Relaxed structures: Fm-3m TiN(100) on R-3m RbHoS2(10-14)

12 cells of TiN(100) on 3 of RbHoS2(10-14), with [011] along [20-2-1]; the film is strained by +0.8% and −0.8% in the plane and +0.2% along its normal. The learned potential PET-MAD placed the film on the substrate, for up to three pairs of terminations. DFT then relaxed up to 6 Å on each side of the interface, with the rest of the substrate held and the rest of the film rigid, and the same atoms of each slab alone.

The strained slab of Fm-3m TiN(100) alone (72 N and 72 Ti atoms), relaxed in r2SCAN+rVV10:
144
Lattice="0 8.9111 0 -12.0674 0 0 0 0 24" pbc="T T F"
N -11.561 1.52 6.676
N -8.544 1.52 6.676
N -5.527 1.52 6.676
N -2.511 1.52 6.676
N -11.561 4.49 6.676
N -8.544 4.49 6.676
N -5.527 4.49 6.676
N -2.511 4.49 6.676
N -11.561 7.461 6.676
N -8.544 7.461 6.676
N -5.527 7.461 6.676
N -2.511 7.461 6.676
Ti -10.053 0.035 6.847
Ti -7.036 0.035 6.847
Ti -4.019 0.035 6.847
Ti -1.002 0.035 6.847
Ti -10.053 3.006 6.847
Ti -7.036 3.005 6.847
Ti -4.019 3.005 6.847
Ti -1.002 3.005 6.847
Ti -10.053 5.976 6.847
Ti -7.036 5.975 6.847
Ti -4.019 5.976 6.847
Ti -1.002 5.975 6.847
N -10.053 0.035 8.822
N -7.036 0.035 8.822
N -4.019 0.035 8.822
N -1.002 0.035 8.822
N -10.053 3.006 8.822
N -7.036 3.005 8.822
N -4.019 3.005 8.822
N -1.002 3.005 8.822
N -10.053 5.976 8.822
N -7.036 5.976 8.822
N -4.019 5.976 8.822
N -1.002 5.976 8.822
Ti -11.561 1.52 8.858
Ti -8.544 1.52 8.858
Ti -5.527 1.52 8.858
Ti -2.51 1.52 8.858
Ti -11.561 4.49 8.858
Ti -8.544 4.491 8.858
Ti -5.528 4.491 8.858
Ti -2.51 4.491 8.858
Ti -11.561 7.461 8.858
Ti -8.544 7.461 8.858
Ti -5.528 7.461 8.858
Ti -2.51 7.461 8.858
Ti -10.052 0.035 10.911
Ti -7.035 0.035 10.911
Ti -4.019 0.035 10.911
Ti -1.002 0.035 10.912
Ti -10.053 3.005 10.911
Ti -7.035 3.005 10.911
Ti -4.019 3.005 10.911
Ti -1.002 3.005 10.911
Ti -10.052 5.976 10.911
Ti -7.036 5.976 10.911
Ti -4.018 5.976 10.911
Ti -1.002 5.976 10.911
N -11.561 1.52 10.971
N -8.544 1.52 10.97
N -5.527 1.52 10.971
N -2.51 1.52 10.97
N -11.561 4.491 10.97
N -8.544 4.49 10.971
N -5.527 4.491 10.97
N -2.51 4.49 10.971
N -11.561 7.461 10.97
N -8.544 7.461 10.97
N -5.527 7.461 10.97
N -2.51 7.461 10.97
N -10.051 0.035 13.044
N -7.034 0.035 13.044
N -4.018 0.035 13.044
N -1.001 0.035 13.044
N -10.051 3.005 13.044
N -7.034 3.005 13.044
N -4.018 3.005 13.044
N -1.001 3.005 13.044
N -10.051 5.976 13.044
N -7.034 5.976 13.044
N -4.018 5.976 13.044
N -1.001 5.976 13.044
Ti -11.562 1.521 13.074
Ti -8.545 1.521 13.074
Ti -5.528 1.521 13.074
Ti -2.511 1.521 13.074
Ti -11.562 4.491 13.074
Ti -8.545 4.491 13.074
Ti -5.528 4.491 13.074
Ti -2.511 4.491 13.074
Ti -11.562 7.462 13.074
Ti -8.545 7.462 13.074
Ti -5.528 7.462 13.074
Ti -2.511 7.462 13.074
Ti -10.053 0.034 15.154
Ti -7.036 0.034 15.154
Ti -4.019 0.034 15.154
Ti -1.002 0.034 15.154
N -11.559 1.52 15.174
N -8.543 1.52 15.174
N -5.526 1.52 15.174
N -2.509 1.52 15.174
Ti -10.053 3.005 15.154
Ti -7.036 3.005 15.154
Ti -4.019 3.005 15.154
Ti -1.002 3.005 15.154
N -11.559 4.49 15.174
N -8.543 4.49 15.174
N -5.526 4.49 15.174
N -2.509 4.49 15.174
Ti -10.053 5.975 15.154
Ti -7.036 5.975 15.154
Ti -4.019 5.975 15.154
Ti -1.002 5.975 15.154
N -11.559 7.46 15.174
N -8.543 7.46 15.174
N -5.526 7.46 15.174
N -2.509 7.46 15.174
Ti -11.559 1.519 17.154
Ti -8.542 1.519 17.154
Ti -5.525 1.519 17.154
Ti -2.509 1.519 17.154
Ti -11.559 4.489 17.154
Ti -8.542 4.489 17.154
Ti -5.525 4.489 17.154
Ti -2.509 4.489 17.154
Ti -11.559 7.46 17.154
Ti -8.542 7.46 17.154
Ti -5.525 7.46 17.154
Ti -2.509 7.46 17.154
N -10.049 0.036 17.336
N -7.032 0.036 17.336
N -4.016 0.036 17.336
N -0.999 0.036 17.336
N -10.049 3.006 17.336
N -7.032 3.006 17.336
N -4.016 3.006 17.336
N -0.999 3.006 17.336
N -10.049 5.976 17.336
N -7.032 5.976 17.336
N -4.016 5.976 17.336
N -0.999 5.976 17.336
